Relaxed structures: Fm-3m PbS(100) on P-4m2 InGaAs2(001) [zincblende (100)]

2 cells of PbS(100) on 2 of InGaAs2(001), with [010] along [110]; the film is strained by −1.8% and −1.8% in the plane and +0.7% along its normal. The learned potential PET-MAD placed the film on the substrate, for up to three pairs of terminations. DFT then relaxed up to 6 Å on each side of the interface, with the rest of the substrate held and the rest of the film rigid, and the same atoms of each slab alone.

The interface (16 As, 8 Ga, 8 In, 16 Pb and 16 S atoms), relaxed in r2SCAN+rVV10:
64
Lattice="4.1287 4.1287 0 -4.1287 4.1287 0 0 0 60.48" pbc="T T F"
As -2.066 3.893 7.709
As 2.061 4.356 7.708
Ga -2.064 6.188 7.676
In -0.003 4.122 9.399
In -0.003 8.253 9.396
As -0.003 2.058 11.017
As 0.005 6.189 11.017
Ga -2.064 2.064 12.37
Ga 2.064 2.064 12.37
As -2.064 4.129 13.733
As 2.064 4.129 13.733
In 0 0 15.335
In 0 4.129 15.335
As 0 2.064 16.936
As 0 6.193 16.936
Ga -2.064 2.064 18.299
Ga 2.064 2.064 18.299
As -2.064 4.129 19.662
As 2.064 4.129 19.662
In 0 0 21.264
In 0 4.129 21.264
As 0 2.064 22.865
As 0 6.193 22.865
Ga -2.064 2.064 24.228
Ga 2.064 2.064 24.228
As -2.065 4.127 25.569
As 2.063 4.133 25.6
In -0.029 4.07 27.191
In 0.027 8.2 27.19
As 0.212 2.037 28.827
As -0.216 6.166 28.825
Ga 2.062 5.844 29.393
S 2.06 4.813 31.532
Pb 0.134 2.535 31.85
Pb -0.144 6.662 31.848
S -2.07 4.507 31.938
Pb -2.069 4.53 34.778
S 0.004 2.479 34.861
S -0.015 6.611 34.861
Pb 2.058 4.597 34.955
Pb -0.006 2.491 37.836
S -2.071 4.556 37.836
S 2.058 4.556 37.836
Pb -0.006 6.62 37.836
S -0.006 2.491 40.829
Pb -2.071 4.556 40.829
Pb 2.058 4.556 40.829
S -0.006 6.62 40.829
Pb -0.006 2.491 43.823
S -2.071 4.556 43.823
S 2.058 4.556 43.823
Pb -0.006 6.62 43.823
S -0.006 2.491 46.817
Pb -2.071 4.556 46.817
Pb 2.058 4.556 46.817
S -0.006 6.62 46.817
Pb -0.003 2.491 49.925
Pb -0.003 6.62 49.925
S -2.065 4.555 49.984
S 2.064 4.555 49.984
S -0.004 2.494 52.715
S -0.004 6.622 52.715
Pb -2.069 4.552 52.787
Pb 2.059 4.552 52.787

The strained slab of Fm-3m PbS(100) alone (16 Pb and 16 S atoms), relaxed in r2SCAN+rVV10:
32
Lattice="4.1287 4.1287 0 -4.1287 4.1287 0 0 0 34.56" pbc="T T F"
Pb -0.009 2.498 6.819
Pb -0.009 6.626 6.819
S -2.072 4.569 6.892
S 2.056 4.569 6.892
S -0.009 2.503 9.621
S -0.009 6.632 9.621
Pb -2.075 4.568 9.68
Pb 2.053 4.568 9.68
Pb -0.013 2.503 12.79
S -2.078 4.567 12.79
S 2.051 4.567 12.79
Pb -0.013 6.632 12.79
S -0.013 2.503 15.784
Pb -2.078 4.567 15.784
Pb 2.051 4.567 15.784
S -0.013 6.632 15.784
Pb -0.013 2.503 18.777
S -2.078 4.567 18.777
S 2.051 4.567 18.777
Pb -0.013 6.632 18.777
S -0.013 2.503 21.771
Pb -2.078 4.567 21.771
Pb 2.051 4.567 21.771
S -0.013 6.632 21.771
Pb -0.01 2.503 24.879
S -2.072 4.567 24.939
S 2.057 4.567 24.939
Pb -0.01 6.632 24.879
S -0.011 2.505 27.669
Pb -2.076 4.564 27.741
Pb 2.052 4.564 27.741
S -0.011 6.634 27.669

The interface (16 As, 8 Ga, 8 In, 16 Pb and 16 S atoms), relaxed in r2SCAN+rVV10:
64
Lattice="4.1287 4.1287 0 -4.1287 4.1287 0 0 0 60.48" pbc="T T F"
In 0 0.005 7.793
As 0.001 2.473 8.042
As 0.002 5.793 8.044
Ga -2.065 2.064 9.493
Ga 2.063 2.063 9.493
As -2.076 4.127 10.891
As 2.077 4.128 10.889
In 0 0 12.488
In 0 4.129 12.488
As 0 2.064 14.089
As 0 6.193 14.089
Ga -2.064 2.064 15.452
Ga 2.064 2.064 15.452
As -2.064 4.129 16.815
As 2.064 4.129 16.815
In 0 0 18.417
In 0 4.129 18.417
As 0 2.064 20.018
As 0 6.193 20.018
Ga -2.064 2.064 21.381
Ga 2.064 2.064 21.381
As -2.064 4.129 22.744
As 2.064 4.129 22.744
In 0 0 24.346
In 0 4.129 24.346
As -0.002 2.084 25.944
As -0.002 6.179 25.944
Ga -2.067 2.071 27.321
Ga 2.063 2.072 27.321
As -2.435 4.14 28.71
As 2.43 4.14 28.712
In -0.003 4.139 29.464
S -0.005 2.384 31.635
S -0.004 5.962 31.614
Pb -2.336 4.192 31.753
Pb 2.325 4.193 31.756
Pb -0.007 2.213 34.727
Pb -0.007 6.196 34.715
S -2.084 4.207 34.779
S 2.068 4.208 34.78
S -0.007 2.143 37.707
Pb -2.071 4.207 37.707
Pb 2.057 4.207 37.707
S -0.007 6.271 37.707
Pb -0.007 2.143 40.7
S -2.071 4.207 40.7
S 2.057 4.207 40.7
Pb -0.007 6.271 40.7
S -0.007 2.143 43.694
Pb -2.071 4.207 43.694
Pb 2.057 4.207 43.694
S -0.007 6.271 43.694
Pb -0.007 2.143 46.688
S -2.071 4.207 46.688
S 2.057 4.207 46.688
Pb -0.007 6.271 46.688
Pb -2.068 4.207 49.796
Pb 2.061 4.207 49.796
S -0.001 2.142 49.855
S -0.001 6.271 49.855
S -2.069 4.209 52.586
S 2.059 4.209 52.586
Pb -0.006 2.139 52.658
Pb -0.006 6.268 52.658
